Relaxed point defects in GaInTe2 (Pbca)

Each is one defect in a periodic cell, named by the atoms that it adds and removes. Nearby atoms may have rearranged, and its site needn't be the most stable one. Unless it was free, the lattice is the bulk crystal's, which may come from another functional.

One interstitial In atom (Ga16In17Te32, charge +1), relaxed in r2SCAN+rVV10:
65
Lattice="8.3978 -7.2488 0 8.3978 7.2488 0 0 0 17.3005" pbc="T T T"
In 3.155 1.772 0.035
Te 11.61 4.3 1.742
Te 7.28 -3.066 1.798
Te 13.715 0.561 1.787
Te 9.361 0.658 1.758
Te 7.286 4.189 1.791
Te 11.617 -2.922 1.938
Te 5.325 0.547 2.001
Te 0.949 0.647 1.981
Ga 7.247 -5.392 3.09
Ga 5.254 -1.899 3.086
Ga 13.742 -1.769 3.084
Ga 7.393 1.861 3.079
In 11.551 1.824 3.165
In 9.359 -1.763 3.254
In 9.445 5.354 3.261
In 3.154 1.85 3.43
In 7.342 -5.403 5.686
In 5.226 -1.832 5.686
In 13.66 -1.793 5.683
In 7.372 1.846 5.68
Ga 11.518 1.812 5.777
Ga 9.45 -1.813 5.852
Ga 9.471 5.41 5.859
Ga 3.124 1.822 5.997
Te 9.521 0.567 7.026
Te 7.411 -2.956 7.102
Te 11.489 -3.013 7.085
Te 1.069 0.537 7.068
Te 5.214 0.642 7.089
Te 13.554 0.679 7.052
Te 11.481 4.152 7.054
Te 7.414 4.29 7.106
Te 9.346 -4.257 10.221
Te 3.213 -0.733 10.222
Te 7.29 -0.559 10.203
Te 11.612 -0.637 10.232
Te 15.685 -0.547 10.209
Te 9.416 2.927 10.233
Te 5.365 3.094 10.243
Te 5.295 -4.205 10.262
Ga 5.307 -1.826 11.443
Ga 13.671 -1.774 11.442
Ga 7.355 1.785 11.445
Ga 7.316 -5.45 11.455
In 3.172 1.795 11.462
In 9.428 -1.786 11.622
In 9.389 5.398 11.608
In 11.569 1.799 11.701
In 5.343 -1.883 14.038
In 13.648 -1.721 14.04
In 7.454 1.737 14.043
Ga 3.14 1.809 14.031
In 7.295 -5.508 14.057
Ga 9.475 -1.722 14.222
Ga 9.372 5.385 14.204
Ga 11.541 1.827 14.311
Te 9.503 -4.173 15.298
Te 3.092 -0.605 15.268
Te 5.22 2.979 15.31
Te 11.498 -0.562 15.515
Te 9.505 3.066 15.514
Te 5.207 -4.284 15.555
Te 7.423 -0.669 15.551
Te 15.823 -0.669 15.559

One interstitial In atom (Ga16In17Te32, charge +2, atomic moments summing to 0.6 μB), relaxed in r2SCAN+rVV10:
65
Lattice="8.3978 -7.2488 0 8.3978 7.2488 0 0 0 17.3005" pbc="T T T"
In 3.148 1.814 0.036
Te 9.36 0.651 1.745
Te 11.594 4.273 1.729
Te 7.269 -3.059 1.786
Te 13.711 0.552 1.769
Te 7.296 4.192 1.77
Te 11.602 -2.966 1.955
Te 5.276 0.574 1.988
Te 0.995 0.672 1.97
Ga 5.224 -1.893 3.049
Ga 7.249 -5.393 3.06
Ga 13.747 -1.776 3.058
Ga 7.387 1.861 3.051
In 11.55 1.798 3.171
In 9.455 5.356 3.242
In 9.341 -1.761 3.251
In 3.152 1.843 3.495
In 7.349 -5.419 5.665
In 5.22 -1.811 5.654
In 13.642 -1.796 5.662
In 7.365 1.836 5.659
Ga 11.518 1.8 5.779
Ga 9.478 5.422 5.845
Ga 9.459 -1.815 5.854
Ga 3.121 1.814 6.052
Te 9.51 0.564 7.026
Te 13.561 0.674 7.048
Te 11.488 4.154 7.027
Te 7.397 -2.954 7.064
Te 11.49 -3.009 7.096
Te 1.055 0.527 7.085
Te 5.228 0.637 7.103
Te 7.414 4.295 7.067
Te 9.336 -4.255 10.209
Te 3.213 -0.747 10.2
Te 15.691 -0.556 10.245
Te 9.418 2.941 10.243
Te 5.376 3.099 10.225
Te 5.303 -4.194 10.268
Te 7.301 -0.563 10.25
Te 11.622 -0.642 10.26
In 3.176 1.789 11.415
Ga 7.355 1.804 11.448
Ga 7.319 -5.445 11.46
Ga 5.289 -1.818 11.452
Ga 13.677 -1.794 11.46
In 9.446 -1.807 11.647
In 9.414 5.408 11.635
In 11.575 1.808 11.708
Ga 3.142 1.792 13.977
In 7.288 -5.506 14.066
In 5.342 -1.875 14.054
In 13.631 -1.729 14.063
In 7.464 1.743 14.05
Ga 9.378 5.392 14.241
Ga 9.494 -1.716 14.252
Ga 11.544 1.844 14.316
Te 9.54 -4.197 15.285
Te 3.097 -0.562 15.291
Te 5.187 2.945 15.306
Te 11.505 -0.542 15.537
Te 9.506 3.069 15.535
Te 5.21 -4.275 15.567
Te 7.428 -0.665 15.555
Te 15.81 -0.669 15.567

Te in place of one Ga atom (Ga15In16Te33, charge +1), relaxed in r2SCAN+rVV10:
64
Lattice="8.3978 -7.2488 0 8.3978 7.2488 0 0 0 17.3005" pbc="T T T"
Te 4.984 0.261 1.582
Te 9.63 0.44 1.593
Te 7.324 4.648 1.589
Te 7.282 -3.081 1.711
Te 11.648 -2.965 1.663
Te 13.685 0.631 1.689
Te 0.988 0.753 1.661
Te 11.572 4.23 1.669
Te 7.31 1.836 2.629
Ga 7.322 -5.435 2.939
Ga 13.613 -1.707 2.936
Ga 5.229 -1.962 2.983
In 3.147 1.843 3.118
In 9.528 5.575 3.125
In 9.45 -1.939 3.168
In 11.583 1.831 3.165
In 7.375 -5.436 5.548
In 13.624 -1.77 5.535
In 5.245 -1.858 5.579
In 7.409 1.796 5.61
Ga 3.131 1.816 5.723
Ga 9.519 5.464 5.723
Ga 9.48 -1.866 5.768
Ga 11.564 1.805 5.767
Te 5.193 0.646 6.93
Te 7.43 4.304 6.905
Te 11.524 -3.074 6.963
Te 7.422 -2.991 7.006
Te 9.544 0.524 6.951
Te 1.126 0.567 6.965
Te 13.61 0.658 7.003
Te 11.483 4.176 6.983
Te 9.384 -4.284 10.339
Te 3.215 -0.656 10.347
Te 9.376 2.961 10.341
Te 5.303 -4.179 10.367
Te 11.61 -0.66 10.351
Te 15.68 -0.559 10.383
Te 7.286 -0.549 10.356
Te 5.308 3.079 10.368
Ga 7.326 -5.421 11.58
Ga 5.273 -1.804 11.58
Ga 13.658 -1.806 11.602
Ga 7.318 1.817 11.584
In 9.423 -1.819 11.763
In 3.163 1.813 11.767
In 11.553 1.807 11.768
In 9.433 5.424 11.765
In 7.356 -5.413 14.184
In 5.236 -1.826 14.186
In 13.629 -1.837 14.211
In 7.35 1.798 14.191
Ga 9.447 -1.801 14.371
Ga 3.127 1.83 14.375
Ga 11.517 1.829 14.376
Ga 9.455 5.43 14.368
Te 5.174 -4.279 15.623
Te 9.507 -4.169 15.595
Te 7.4 -0.66 15.628
Te 3.078 -0.556 15.567
Te 11.475 -0.551 15.585
Te 15.809 -0.635 15.594
Te 5.187 2.953 15.645
Te 9.49 3.065 15.602

Te in place of one In atom (Ga16In15Te33, charge +1), relaxed in r2SCAN+rVV10:
64
Lattice="8.3978 -7.2488 0 8.3978 7.2488 0 0 0 17.3005" pbc="T T T"
Te 11.589 -2.593 1.56
Te 5.539 0.35 1.646
Te 7.3 -3.081 1.678
Te 0.854 0.523 1.68
Te 13.724 0.611 1.679
Te 9.394 0.72 1.656
Te 7.271 4.198 1.677
Te 11.618 4.277 1.671
Te 3.184 1.846 2.817
Ga 13.706 -1.738 2.922
Ga 7.369 1.842 2.934
Ga 7.289 -5.405 2.965
Ga 5.283 -1.933 2.982
In 9.369 -1.717 3.105
In 11.568 1.83 3.117
In 9.439 5.318 3.164
In 13.663 -1.785 5.526
In 7.392 1.833 5.542
In 7.325 -5.419 5.569
In 5.236 -1.863 5.58
Ga 3.092 1.766 5.63
Ga 9.42 -1.793 5.707
Ga 11.526 1.797 5.73
Ga 9.458 5.378 5.764
Te 11.473 -3.098 6.807
Te 1.104 0.542 6.886
Te 5.159 0.667 6.866
Te 7.42 -2.97 7.007
Te 9.508 0.551 6.962
Te 13.567 0.645 6.989
Te 11.48 4.155 6.984
Te 7.39 4.272 6.999
Te 3.217 -0.653 10.337
Te 9.378 2.961 10.347
Te 9.383 -4.282 10.355
Te 5.309 -4.182 10.375
Te 11.617 -0.675 10.377
Te 7.285 -0.55 10.375
Te 15.685 -0.553 10.382
Te 5.306 3.078 10.386
Ga 7.326 -5.429 11.596
Ga 5.264 -1.804 11.586
Ga 13.677 -1.806 11.623
Ga 7.321 1.819 11.596
In 9.423 -1.822 11.785
In 3.16 1.803 11.774
In 11.556 1.81 11.768
In 9.441 5.43 11.766
In 7.365 -5.437 14.205
In 5.229 -1.824 14.195
In 13.647 -1.832 14.235
In 7.359 1.811 14.206
Ga 9.467 -1.816 14.393
Ga 3.129 1.819 14.382
Ga 11.529 1.838 14.374
Ga 9.483 5.446 14.376
Te 5.188 -4.281 15.626
Te 9.515 -4.184 15.619
Te 7.41 -0.66 15.62
Te 15.835 -0.651 15.637
Te 3.096 -0.55 15.607
Te 11.488 -0.541 15.587
Te 9.509 3.076 15.599
Te 5.181 2.952 15.652

Ga in place of one Te atom (Ga17In16Te31, charge +1, atomic moments summing to 1.2 μB), relaxed in r2SCAN+rVV10:
64
Lattice="8.3978 -7.2488 0 8.3978 7.2488 0 0 0 17.3005" pbc="T T T"
Te 11.568 -2.951 1.641
Te 11.621 4.292 1.638
Te 7.277 -3.062 1.69
Te 5.294 0.546 1.709
Te 13.698 0.58 1.678
Te 0.969 0.673 1.654
Te 9.389 0.673 1.679
Ga 7.222 4.19 2.506
Ga 7.323 -5.439 2.924
Ga 5.261 -1.848 2.926
Ga 13.547 -1.762 2.887
Ga 7.321 1.715 2.908
In 9.407 -1.812 3.108
In 3.147 1.84 3.089
In 11.56 1.855 3.103
In 9.494 5.468 3.064
In 7.357 -5.392 5.536
In 5.234 -1.793 5.537
In 13.6 -1.748 5.534
In 7.361 1.873 5.558
Ga 9.46 -1.793 5.72
Ga 3.109 1.841 5.703
Ga 11.547 1.852 5.718
Ga 9.494 5.482 5.71
Te 11.477 -3.04 6.937
Te 1.109 0.596 6.942
Te 9.516 0.591 6.911
Te 5.172 0.69 6.927
Te 7.408 4.343 6.938
Te 7.411 -2.935 6.972
Te 13.581 0.701 6.974
Te 11.485 4.216 6.954
Te 9.399 -4.294 10.326
Te 3.226 -0.657 10.328
Te 11.623 -0.658 10.326
Te 7.298 -0.552 10.336
Te 9.386 2.962 10.316
Te 5.322 3.07 10.341
Te 5.313 -4.181 10.36
Te 15.697 -0.564 10.353
Ga 7.338 -5.44 11.562
Ga 5.282 -1.802 11.564
Ga 13.674 -1.811 11.568
Ga 7.333 1.816 11.564
In 9.441 -1.823 11.736
In 9.447 5.42 11.747
In 3.185 1.808 11.754
In 11.553 1.805 11.751
In 7.372 -5.46 14.179
In 5.25 -1.825 14.175
In 13.641 -1.833 14.178
In 7.371 1.801 14.176
Ga 9.476 -1.809 14.348
Ga 3.146 1.822 14.37
Ga 11.519 1.819 14.366
Ga 9.48 5.439 14.36
Te 5.193 -4.293 15.587
Te 9.515 -4.181 15.568
Te 7.426 -0.664 15.595
Te 15.818 -0.683 15.61
Te 3.106 -0.555 15.57
Te 11.494 -0.557 15.567
Te 5.21 2.965 15.623
Te 9.501 3.077 15.596

Ga in place of one Te atom (Ga17In16Te31, charge +3), relaxed in r2SCAN+rVV10:
64
Lattice="8.3978 -7.2488 0 8.3978 7.2488 0 0 0 17.3005" pbc="T T T"
Ga 11.45 -2.987 0.344
Te 11.612 4.233 1.536
Te 7.282 -3.076 1.607
Te 13.659 0.427 1.613
Te 9.445 0.479 1.629
Te 1.02 0.736 1.605
Te 7.305 4.118 1.61
Te 5.223 0.651 1.658
Ga 7.291 -5.47 2.808
Ga 5.21 -1.801 2.806
Ga 7.364 1.706 2.828
In 9.544 -2.039 3.016
Ga 13.914 -1.803 3.007
In 11.559 1.786 3.017
In 9.507 5.454 2.985
In 3.096 2.011 3.078
In 7.323 -5.471 5.415
In 5.209 -1.824 5.416
In 7.398 1.784 5.43
In 13.596 -1.881 5.63
Ga 11.55 1.798 5.621
Ga 9.499 5.413 5.6
Ga 9.548 -1.903 5.695
Ga 3.138 1.858 5.742
Te 7.402 -2.992 6.802
Te 1.097 0.543 6.797
Te 9.534 0.5 6.802
Te 5.2 0.64 6.833
Te 13.581 0.641 6.896
Te 7.475 4.238 6.868
Te 11.491 4.159 6.855
Te 11.482 -3.099 7.032
Te 9.36 -4.267 10.427
Te 3.19 -0.661 10.415
Te 5.285 -4.178 10.509
Te 11.598 -0.631 10.451
Te 7.239 -0.523 10.479
Te 15.687 -0.53 10.46
Te 9.364 2.96 10.504
Te 5.301 3.089 10.451
Ga 13.662 -1.786 11.646
Ga 7.331 -5.414 11.682
Ga 5.229 -1.791 11.696
Ga 7.272 1.841 11.707
In 9.398 -1.799 11.819
In 3.147 1.806 11.816
In 11.544 1.793 11.912
In 9.423 5.449 11.874
In 13.671 -1.799 14.249
In 7.265 -5.489 14.306
In 5.204 -1.801 14.305
In 7.39 1.794 14.339
Ga 9.392 -1.765 14.425
Ga 3.111 1.803 14.431
Ga 11.514 1.893 14.548
Ga 9.458 5.468 14.485
Te 9.516 -4.137 15.666
Te 11.471 -0.623 15.67
Te 3.074 -0.531 15.712
Te 5.095 3.023 15.75
Te 5.189 -4.262 15.779
Te 15.8 -0.661 15.752
Te 7.377 -0.649 15.758
Te 9.475 3.098 15.753

Ga in place of one Te atom (Ga17In16Te31, charge -1), relaxed in r2SCAN+rVV10:
64
Lattice="8.3978 -7.2488 0 8.3978 7.2488 0 0 0 17.3005" pbc="T T T"
Te 7.288 -3.07 1.749
Te 11.56 -2.98 1.661
Te 5.273 0.473 1.684
Te 9.42 0.591 1.652
Te 13.675 0.627 1.692
Te 1.008 0.717 1.663
Te 11.619 4.275 1.667
Ga 7.258 4.159 2.226
Ga 13.687 -1.816 2.734
Ga 7.319 1.815 2.715
Ga 7.336 -5.46 2.924
Ga 5.243 -1.858 2.936
In 9.38 5.429 2.963
In 9.447 -1.825 3.126
In 3.193 1.822 3.101
In 11.52 1.839 3.107
In 13.614 -1.77 5.387
In 7.378 1.804 5.379
In 7.375 -5.444 5.538
In 5.225 -1.81 5.545
Ga 9.533 5.479 5.595
Ga 9.488 -1.818 5.729
Ga 3.141 1.813 5.714
Ga 11.52 1.813 5.719
Te 7.428 4.3 6.816
Te 11.524 -3.058 6.922
Te 1.13 0.566 6.944
Te 9.494 0.562 6.926
Te 5.215 0.676 6.932
Te 13.58 0.656 6.943
Te 11.479 4.18 6.946
Te 7.42 -2.971 6.956
Te 3.217 -0.661 10.349
Te 11.618 -0.66 10.347
Te 9.374 2.967 10.34
Te 9.38 -4.287 10.361
Te 5.314 -4.181 10.388
Te 7.286 -0.551 10.371
Te 15.685 -0.556 10.36
Te 5.312 3.073 10.363
Ga 7.327 -5.447 11.609
Ga 5.271 -1.802 11.601
Ga 13.673 -1.807 11.595
Ga 7.322 1.821 11.596
In 9.434 -1.815 11.769
In 3.173 1.808 11.775
In 11.546 1.808 11.773
In 9.428 5.429 11.769
In 7.356 -5.466 14.22
In 5.235 -1.817 14.209
In 13.641 -1.829 14.208
In 7.357 1.802 14.21
Ga 9.469 -1.799 14.376
Ga 3.136 1.822 14.39
Ga 11.516 1.819 14.387
Ga 9.459 5.441 14.382
Te 5.18 -4.284 15.623
Te 9.506 -4.176 15.591
Te 7.417 -0.663 15.633
Te 3.08 -0.555 15.602
Te 11.495 -0.557 15.601
Te 9.493 3.075 15.626
Te 15.81 -0.687 15.665
Te 5.198 2.967 15.66

Ga in place of one Te atom (Ga17In16Te31, charge -3), loosely relaxed in r2SCAN+rVV10:
64
Lattice="8.3978 -7.2488 0 8.3978 7.2488 0 0 0 17.3005" pbc="T T T"
Ga 7.32 4.217 1.018
Te 11.623 -2.948 1.715
Te 5.302 0.516 1.723
Te 9.394 0.627 1.706
Te 13.693 0.601 1.738
Te 1 0.688 1.721
Te 11.582 4.319 1.727
Te 7.29 -3.038 1.752
Ga 7.319 2.23 2.55
Ga 14.065 -2.005 2.602
In 9.023 5.235 2.844
Ga 7.332 -5.433 2.909
Ga 5.236 -1.824 2.936
In 9.472 -1.809 3.117
In 3.189 1.83 3.087
In 11.542 1.846 3.084
In 13.711 -1.816 5.287
In 7.356 1.939 5.257
In 7.361 -5.42 5.526
In 5.225 -1.783 5.541
Ga 9.414 5.435 5.506
Ga 9.487 -1.801 5.719
Ga 3.138 1.835 5.697
Ga 11.522 1.818 5.692
Te 11.547 -3.024 6.889
Te 1.125 0.552 6.888
Te 9.45 0.604 6.867
Te 13.569 0.633 6.904
Te 5.236 0.716 6.898
Te 11.445 4.205 6.888
Te 7.416 4.301 6.942
Te 7.418 -2.95 6.962
Te 9.386 -4.284 10.336
Te 5.302 -4.175 10.359
Te 3.185 -0.689 10.412
Te 11.632 -0.679 10.396
Te 15.686 -0.562 10.409
Te 7.275 -0.546 10.435
Te 9.371 2.958 10.408
Te 5.312 3.055 10.446
Ga 7.323 -5.416 11.642
Ga 5.253 -1.833 11.637
Ga 13.687 -1.814 11.674
Ga 7.327 1.817 11.687
In 9.436 -1.843 11.798
In 3.128 1.796 11.824
In 11.58 1.804 11.812
In 9.396 5.414 11.871
In 5.23 -1.866 14.247
In 7.38 -5.569 14.272
In 13.668 -1.843 14.303
In 7.356 1.813 14.307
Ga 9.473 -1.838 14.408
Ga 3.146 1.827 14.446
Ga 11.525 1.827 14.433
Ga 9.428 5.401 14.503
Te 3.086 -0.576 15.636
Te 11.485 -0.572 15.626
Te 5.209 -4.306 15.677
Te 9.497 -4.186 15.651
Te 7.414 -0.689 15.651
Te 9.513 3.025 15.734
Te 15.803 -0.745 15.846
Te 5.189 2.953 15.763

Ga in place of one Te atom (Ga17In16Te31, charge +2, atomic moments summing to 0.6 μB), loosely relaxed in r2SCAN+rVV10:
64
Lattice="8.3978 -7.2488 0 8.3978 7.2488 0 0 0 17.3005" pbc="T T T"
Te 11.61 -2.952 1.649
Te 7.302 -3.061 1.679
Te 5.327 0.566 1.736
Te 13.715 0.583 1.678
Te 0.976 0.664 1.687
Te 9.411 0.666 1.702
Te 11.629 4.302 1.669
Ga 7.174 4.18 2.6
Ga 7.328 -5.424 2.933
Ga 5.302 -1.841 2.93
Ga 13.531 -1.709 2.948
Ga 7.371 1.691 2.963
In 9.43 -1.83 3.116
In 3.17 1.847 3.103
In 11.586 1.857 3.121
In 9.505 5.468 3.09
In 7.324 -5.381 5.544
In 5.23 -1.801 5.542
In 13.555 -1.731 5.588
In 7.353 1.851 5.611
Ga 9.44 -1.813 5.734
Ga 3.095 1.833 5.718
Ga 11.551 1.83 5.738
Ga 9.426 5.444 5.754
Te 1.079 0.58 6.925
Te 9.521 0.57 6.931
Te 5.149 0.671 6.943
Te 11.461 4.213 6.943
Te 11.447 -3.057 6.969
Te 7.389 -2.938 6.997
Te 13.579 0.713 7.026
Te 7.362 4.325 6.983
Te 9.405 -4.294 10.292
Te 5.3 -4.178 10.341
Te 3.219 -0.651 10.303
Te 11.622 -0.653 10.311
Te 15.7 -0.562 10.348
Te 7.302 -0.547 10.321
Te 9.394 2.969 10.3
Te 5.318 3.065 10.327
Ga 7.341 -5.426 11.519
Ga 5.279 -1.794 11.524
Ga 13.67 -1.813 11.54
Ga 7.339 1.824 11.541
In 9.443 -1.826 11.704
In 3.181 1.809 11.734
In 11.55 1.806 11.738
In 9.454 5.422 11.73
In 7.382 -5.452 14.15
In 5.251 -1.812 14.144
In 13.644 -1.833 14.152
In 7.377 1.803 14.156
Ga 9.479 -1.812 14.321
Ga 9.489 5.443 14.348
Ga 3.154 1.825 14.354
Ga 11.52 1.823 14.359
Te 5.203 -4.28 15.546
Te 9.523 -4.178 15.54
Te 11.496 -0.558 15.534
Te 3.115 -0.548 15.549
Te 7.433 -0.666 15.561
Te 15.821 -0.672 15.57
Te 5.218 2.972 15.597
Te 9.501 3.081 15.574

Ga in place of one Te atom (Ga17In16Te31, charge -2, atomic moments summing to 0.5 μB), loosely relaxed in r2SCAN+rVV10:
64
Lattice="8.3978 -7.2488 0 8.3978 7.2488 0 0 0 17.3005" pbc="T T T"
Ga 7.287 4.206 1.481
Te 11.573 -2.949 1.647
Te 9.425 0.593 1.636
Te 7.293 -3.032 1.713
Te 5.278 0.485 1.655
Te 1.009 0.742 1.654
Te 13.679 0.655 1.663
Te 11.624 4.31 1.665
Ga 7.322 2.009 2.539
Ga 13.853 -1.873 2.589
In 9.215 5.359 2.823
Ga 7.331 -5.421 2.874
Ga 5.254 -1.832 2.915
In 3.206 1.845 3.047
In 9.456 -1.813 3.101
In 11.523 1.859 3.053
In 7.374 1.88 5.22
In 13.658 -1.774 5.254
In 7.37 -5.413 5.488
In 5.237 -1.784 5.518
Ga 9.479 5.47 5.467
Ga 9.49 -1.798 5.701
Ga 3.152 1.843 5.655
Ga 11.524 1.833 5.66
Te 1.136 0.563 6.847
Te 9.465 0.607 6.84
Te 7.422 4.312 6.777
Te 7.425 -2.952 6.936
Te 11.551 -3.025 6.857
Te 5.245 0.72 6.856
Te 13.576 0.65 6.867
Te 11.455 4.215 6.865
Te 9.381 -4.312 10.413
Te 5.31 -4.202 10.444
Te 3.193 -0.682 10.436
Te 11.628 -0.676 10.425
Te 15.684 -0.586 10.441
Te 9.371 2.953 10.42
Te 7.275 -0.556 10.453
Te 5.312 3.052 10.454
Ga 7.326 -5.463 11.692
Ga 5.257 -1.829 11.67
Ga 13.675 -1.829 11.696
Ga 7.326 1.812 11.696
In 9.433 -1.841 11.825
In 3.157 1.791 11.864
In 11.552 1.794 11.857
In 9.412 5.403 11.883
In 7.36 -5.536 14.311
In 5.232 -1.854 14.276
In 13.657 -1.856 14.316
In 7.353 1.801 14.314
Ga 9.465 -1.838 14.432
Ga 3.138 1.81 14.481
Ga 11.512 1.807 14.475
Ga 9.431 5.404 14.505
Te 5.191 -4.304 15.697
Te 9.493 -4.196 15.668
Te 7.415 -0.688 15.681
Te 3.08 -0.584 15.665
Te 11.486 -0.587 15.656
Te 9.497 3.036 15.743
Te 15.8 -0.726 15.82
Te 5.19 2.943 15.772

In in place of one Te atom (Ga16In17Te31, charge +1), relaxed in r2SCAN+rVV10:
64
Lattice="8.3978 -7.2488 0 8.3978 7.2488 0 0 0 17.3005" pbc="T T T"
In 11.871 -2.732 0.901
Te 7.206 -2.984 1.632
Te 13.746 0.579 1.647
Te 0.965 0.725 1.59
Te 7.582 4.122 1.63
Te 11.646 4.316 1.616
Te 9.468 0.437 1.671
Te 5.175 0.774 1.75
Ga 13.811 -1.953 2.575
Ga 7.312 -5.368 2.845
In 9.622 -2.253 2.93
Ga 5.219 -1.705 2.892
Ga 7.415 1.722 2.857
In 11.56 1.814 3.013
In 2.892 2.117 3.117
In 9.566 5.538 3.087
In 13.601 -1.875 5.248
In 7.373 -5.401 5.451
In 5.227 -1.783 5.5
In 7.41 1.816 5.453
Ga 9.501 -1.873 5.57
Ga 11.529 1.825 5.614
Ga 9.523 5.478 5.684
Ga 3.101 1.89 5.751
Te 13.587 0.583 6.75
Te 9.533 0.508 6.808
Te 7.401 4.324 6.787
Te 7.423 -2.951 6.883
Te 11.545 -2.991 6.9
Te 1.092 0.594 6.918
Te 5.185 0.706 6.869
Te 11.498 4.164 6.911
Te 9.361 -4.279 10.416
Te 3.2 -0.66 10.409
Te 11.597 -0.669 10.419
Te 15.678 -0.553 10.434
Te 5.306 3.065 10.432
Te 5.287 -4.2 10.475
Te 7.263 -0.551 10.46
Te 9.374 2.94 10.46
Ga 13.662 -1.811 11.637
Ga 7.326 -5.438 11.678
Ga 5.241 -1.812 11.67
Ga 7.291 1.819 11.688
In 9.414 -1.821 11.84
In 3.147 1.808 11.825
In 9.423 5.428 11.838
In 11.552 1.759 11.875
In 13.653 -1.833 14.241
In 7.333 -5.47 14.297
In 5.213 -1.815 14.275
In 7.379 1.789 14.307
Ga 3.098 1.81 14.44
Ga 9.467 5.437 14.447
Ga 9.411 -1.816 14.453
Ga 11.54 1.831 14.496
Te 5.189 -4.276 15.72
Te 9.512 -4.168 15.703
Te 7.381 -0.657 15.726
Te 15.801 -0.686 15.705
Te 3.074 -0.551 15.675
Te 11.484 -0.642 15.693
Te 5.124 2.988 15.732
Te 9.514 3.057 15.691

In in place of one Te atom (Ga16In17Te31, charge +3), relaxed in r2SCAN+rVV10:
64
Lattice="8.3978 -7.2488 0 8.3978 7.2488 0 0 0 17.3005" pbc="T T T"
In 11.774 -2.815 0.539
Te 7.255 -3.062 1.632
Te 9.42 0.539 1.615
Te 13.67 0.488 1.614
Te 1.02 0.751 1.627
Te 7.299 4.137 1.6
Te 11.596 4.265 1.561
Te 5.244 0.629 1.658
Ga 7.299 -5.453 2.86
Ga 13.722 -1.867 2.854
Ga 5.195 -1.809 2.861
Ga 7.345 1.753 2.858
In 11.549 1.815 3.027
In 9.472 5.46 3.017
In 9.343 -1.863 3.14
In 3.137 1.755 3.219
In 7.327 -5.457 5.468
In 13.564 -1.863 5.504
In 5.195 -1.817 5.476
In 7.378 1.8 5.464
Ga 11.53 1.811 5.633
Ga 9.481 5.421 5.636
Ga 9.519 -1.888 5.789
Ga 3.132 1.851 5.858
Te 7.379 -2.991 6.883
Te 1.076 0.536 6.873
Te 9.518 0.534 6.851
Te 5.213 0.639 6.913
Te 13.558 0.62 6.873
Te 11.468 4.16 6.892
Te 7.41 4.279 6.851
Te 11.511 -3.06 7.046
Te 9.393 -4.27 10.381
Te 3.215 -0.645 10.383
Te 11.62 -0.638 10.422
Te 7.283 -0.529 10.428
Te 15.713 -0.519 10.421
Te 9.397 2.968 10.425
Te 5.325 3.073 10.408
Te 5.329 -4.172 10.464
Ga 5.262 -1.78 11.642
Ga 13.696 -1.798 11.59
Ga 7.322 1.84 11.643
Ga 7.369 -5.404 11.653
In 9.423 -1.812 11.792
In 3.168 1.816 11.798
In 11.573 1.808 11.845
In 9.447 5.442 11.823
In 13.723 -1.793 14.189
In 7.348 -5.45 14.293
In 5.239 -1.785 14.251
In 7.464 1.789 14.268
Ga 9.422 -1.786 14.4
Ga 3.125 1.811 14.414
Ga 9.491 5.461 14.437
Ga 11.563 1.922 14.479
Te 11.515 -0.594 15.585
Te 5.225 -4.237 15.725
Te 9.578 -4.115 15.696
Te 15.839 -0.652 15.709
Te 7.412 -0.642 15.71
Te 3.102 -0.534 15.669
Te 5.169 3.011 15.666
Te 9.524 3.099 15.712

In in place of one Te atom (Ga16In17Te31, charge -1), relaxed in r2SCAN+rVV10:
64
Lattice="8.3978 -7.2488 0 8.3978 7.2488 0 0 0 17.3005" pbc="T T T"
Te 11.528 -2.991 1.649
Te 9.459 0.523 1.643
Te 1.031 0.766 1.648
Te 5.243 0.419 1.679
Te 13.643 0.702 1.679
Te 11.617 4.265 1.651
Te 7.294 -3.063 1.761
In 7.269 4.172 2.071
Ga 13.597 -1.736 2.698
Ga 7.33 1.703 2.67
Ga 7.34 -5.456 2.915
Ga 5.23 -1.899 2.941
In 9.46 5.505 2.975
In 3.218 1.832 3.116
In 11.482 1.858 3.125
In 9.451 -1.856 3.164
In 13.588 -1.745 5.339
In 7.386 1.777 5.326
In 7.378 -5.444 5.527
In 5.219 -1.819 5.544
Ga 9.554 5.494 5.598
Ga 3.156 1.816 5.727
Ga 11.516 1.816 5.733
Ga 9.493 -1.822 5.763
Te 7.414 4.295 6.738
Te 11.545 -3.054 6.931
Te 9.484 0.568 6.933
Te 5.234 0.671 6.924
Te 13.585 0.655 6.939
Te 7.413 -2.979 6.964
Te 1.132 0.577 6.951
Te 11.477 4.182 6.964
Te 9.377 2.97 10.348
Te 9.385 -4.287 10.377
Te 5.311 -4.184 10.399
Te 3.208 -0.659 10.363
Te 11.616 -0.657 10.361
Te 15.689 -0.561 10.364
Te 7.288 -0.549 10.378
Te 5.314 3.073 10.372
Ga 7.329 -5.453 11.613
Ga 5.27 -1.801 11.602
Ga 13.674 -1.806 11.602
Ga 7.326 1.822 11.603
In 9.432 -1.813 11.782
In 3.179 1.809 11.791
In 11.544 1.811 11.788
In 9.424 5.426 11.788
In 7.357 -5.472 14.223
In 5.237 -1.815 14.207
In 13.648 -1.833 14.215
In 7.355 1.798 14.216
Ga 9.465 -1.795 14.385
Ga 3.137 1.822 14.405
Ga 11.519 1.82 14.402
Ga 9.452 5.44 14.401
Te 5.188 -4.278 15.622
Te 9.501 -4.174 15.593
Te 7.411 -0.664 15.642
Te 3.082 -0.559 15.606
Te 11.501 -0.562 15.603
Te 9.487 3.07 15.638
Te 15.807 -0.686 15.688
Te 5.201 2.966 15.673
